Relaxed structures: P-62m Pd2Ge(10-10) on Pnma TiSi(001)

1 cell of Pd2Ge(10-10) on 1 of TiSi(001), with [0001] along [010]; the film is strained by +4.1% and −2.5% in the plane and −0.9% along its normal. The learned potential PET-MAD placed the film on the substrate, for up to three pairs of terminations. DFT then relaxed up to 6 Å on each side of the interface, with the rest of the substrate held and the rest of the film rigid, and the same atoms of each slab alone.

The interface (6 Ge, 12 Pd, 10 Si and 10 Ti atoms), relaxed in r2SCAN+rVV10:
38
Lattice="3.6269 0 0 0 6.4998 0 0 0 35.84" pbc="T T F"
Si 2.719 0.216 6.832
Ti 0.904 1.908 6.931
Si 2.718 3.554 7.757
Ti 0.905 5.382 7.992
Ti 2.719 1.163 9.28
Si 0.906 2.981 9.315
Ti 2.72 4.403 10.44
Si 0.906 6.213 10.391
Ti 0.907 2.107 11.728
Si 2.72 0.286 11.81
Si 2.72 3.536 12.86
Ti 0.907 5.34 12.912
Ti 2.721 1.152 14.216
Si 0.907 2.967 14.306
Si 0.907 6.193 15.306
Ti 2.721 4.352 15.516
Si 2.721 0.26 16.678
Ti 0.908 2.106 16.713
Ti 0.908 5.305 17.827
Si 2.721 3.402 17.995
Pd 2.722 1.055 18.875
Pd 0.908 3.11 19.758
Ge 2.722 5.19 19.76
Pd 0.909 6.427 21.05
Ge 2.722 1.786 21.344
Pd 2.722 4.15 21.898
Pd 2.722 0.258 23.28
Pd 0.909 2.447 23.403
Ge 0.909 5.057 23.361
Pd 2.723 4.196 24.844
Ge 2.721 1.778 25.247
Pd 0.909 6.387 25.562
Pd 0.909 2.978 26.749
Ge 2.72 4.955 27.147
Pd 2.721 0.905 27.562
Pd 0.907 5.587 28.682
Pd 2.72 3.348 29.009
Ge 0.909 1.665 29.066

The strained slab of P-62m Pd2Ge(10-10) alone (6 Ge and 12 Pd atoms), relaxed in r2SCAN+rVV10:
18
Lattice="3.6269 0 0 0 6.4998 0 0 0 23.04" pbc="T T F"
Pd 2.721 0.925 6.593
Ge 2.724 4.984 6.942
Pd 0.911 3.117 7.338
Pd 0.909 6.2 8.415
Ge 2.731 1.771 8.788
Pd 2.723 4.161 9.294
Pd 2.723 0.268 10.71
Ge 0.91 5.054 10.741
Pd 0.91 2.456 10.761
Pd 2.724 4.211 12.252
Ge 2.722 1.793 12.655
Pd 0.909 6.402 12.969
Pd 0.909 2.993 14.156
Ge 2.721 4.971 14.554
Pd 2.722 0.92 14.97
Pd 0.908 5.602 16.09
Pd 2.721 3.364 16.416
Ge 0.91 1.68 16.473

The interface (6 Ge, 12 Pd, 10 Si and 10 Ti atoms), relaxed in r2SCAN+rVV10:
38
Lattice="3.6269 0 0 0 6.4998 0 0 0 35.84" pbc="T T F"
Si 2.719 0.216 6.758
Ti 0.904 1.908 6.856
Si 2.718 3.554 7.682
Ti 0.905 5.382 7.917
Ti 2.719 1.163 9.205
Si 0.906 2.981 9.24
Si 0.906 6.213 10.316
Ti 2.72 4.403 10.365
Si 2.72 0.286 11.736
Ti 0.907 2.107 11.653
Si 2.72 3.536 12.786
Ti 0.907 5.345 12.853
Ti 2.721 1.148 14.152
Si 0.908 2.972 14.222
Si 0.908 6.198 15.26
Ti 2.722 4.373 15.425
Ti 0.909 2.102 16.6
Si 2.722 0.277 16.673
Si 2.723 3.39 17.846
Ti 0.909 5.324 17.784
Pd 2.724 0.868 18.949
Pd 0.911 3.015 19.414
Ge 2.725 4.986 19.849
Ge 0.912 1.283 21.271
Pd 2.725 3.011 21.536
Pd 0.912 5.277 21.533
Pd 2.725 0.455 22.895
Ge 2.725 4.548 23.416
Pd 0.912 2.5 23.749
Pd 0.912 5.784 24.859
Ge 2.727 1.3 25.232
Pd 2.725 3.683 25.667
Pd 2.724 6.239 27.058
Pd 0.91 1.997 27.223
Ge 0.911 4.532 27.206
Pd 2.724 3.771 28.708
Ge 2.723 1.338 29.022
Pd 0.907 6.176 29.166

The strained slab of P-62m Pd2Ge(10-10) alone (6 Ge and 12 Pd atoms), relaxed in r2SCAN+rVV10:
18
Lattice="3.6269 0 0 0 6.4998 0 0 0 23.04" pbc="T T F"
Pd 0.918 2.991 6.656
Ge 2.731 4.667 6.787
Pd 2.732 0.584 7.117
Ge 0.918 1.353 8.608
Pd 0.918 5.299 8.583
Pd 2.732 3.07 8.767
Pd 2.732 0.481 10.143
Ge 2.732 4.601 10.607
Pd 0.919 2.576 10.965
Pd 0.919 5.831 12.072
Ge 2.734 1.347 12.446
Pd 2.732 3.73 12.88
Pd 2.73 6.286 14.272
Pd 0.917 2.044 14.437
Ge 0.918 4.579 14.419
Pd 2.731 3.819 15.921
Ge 2.73 1.385 16.236
Pd 0.914 6.223 16.38

The interface (6 Ge, 12 Pd, 10 Si and 10 Ti atoms), relaxed in r2SCAN+rVV10:
38
Lattice="3.6269 0 0 0 6.4998 0 0 0 35.84" pbc="T T F"
Si 2.719 0.216 6.589
Ti 0.904 1.908 6.687
Si 2.718 3.554 7.513
Ti 0.905 5.382 7.748
Ti 2.719 1.163 9.036
Si 0.906 2.981 9.071
Si 0.906 6.213 10.147
Ti 2.72 4.403 10.196
Ti 0.907 2.107 11.484
Si 2.72 0.286 11.567
Si 2.72 3.536 12.617
Ti 0.907 5.345 12.678
Ti 2.72 1.154 13.97
Si 0.907 2.969 14.073
Si 0.907 6.235 15.073
Ti 2.72 4.389 15.245
Ti 0.907 2.088 16.473
Si 2.721 0.306 16.593
Ti 0.907 5.208 17.468
Si 2.721 3.406 17.759
Ge 0.908 0.553 19.353
Pd 0.907 3.027 19.404
Pd 2.721 5.271 19.539
Pd 2.721 1.316 20.932
Ge 2.722 3.695 21.393
Pd 0.908 5.695 21.754
Pd 0.908 2.326 22.936
Ge 2.721 0.424 23.262
Pd 2.721 4.508 23.667
Pd 0.907 6.272 25.128
Pd 2.72 1.954 25.209
Ge 0.908 3.668 25.159
Pd 2.72 4.55 26.616
Ge 2.723 0.45 27.14
Pd 0.906 2.476 27.46
Pd 0.907 5.546 28.521
Ge 2.721 3.701 28.951
Pd 2.719 1.275 29.358

The strained slab of P-62m Pd2Ge(10-10) alone (6 Ge and 12 Pd atoms), relaxed in r2SCAN+rVV10:
18
Lattice="3.6269 0 0 0 6.4998 0 0 0 23.04" pbc="T T F"
Ge 0.908 0.585 6.546
Pd 2.721 5.379 6.57
Pd 0.908 3.111 6.935
Pd 2.721 1.321 8.069
Ge 2.721 3.791 8.456
Pd 0.908 5.762 8.849
Pd 0.908 2.353 10.057
Ge 2.722 0.454 10.397
Pd 2.722 4.531 10.763
Pd 0.908 6.306 12.246
Pd 2.721 1.987 12.327
Ge 0.909 3.701 12.278
Pd 2.72 4.583 13.734
Ge 2.723 0.484 14.258
Pd 0.907 2.51 14.578
Pd 0.907 5.579 15.639
Ge 2.722 3.734 16.069
Pd 2.719 1.308 16.476
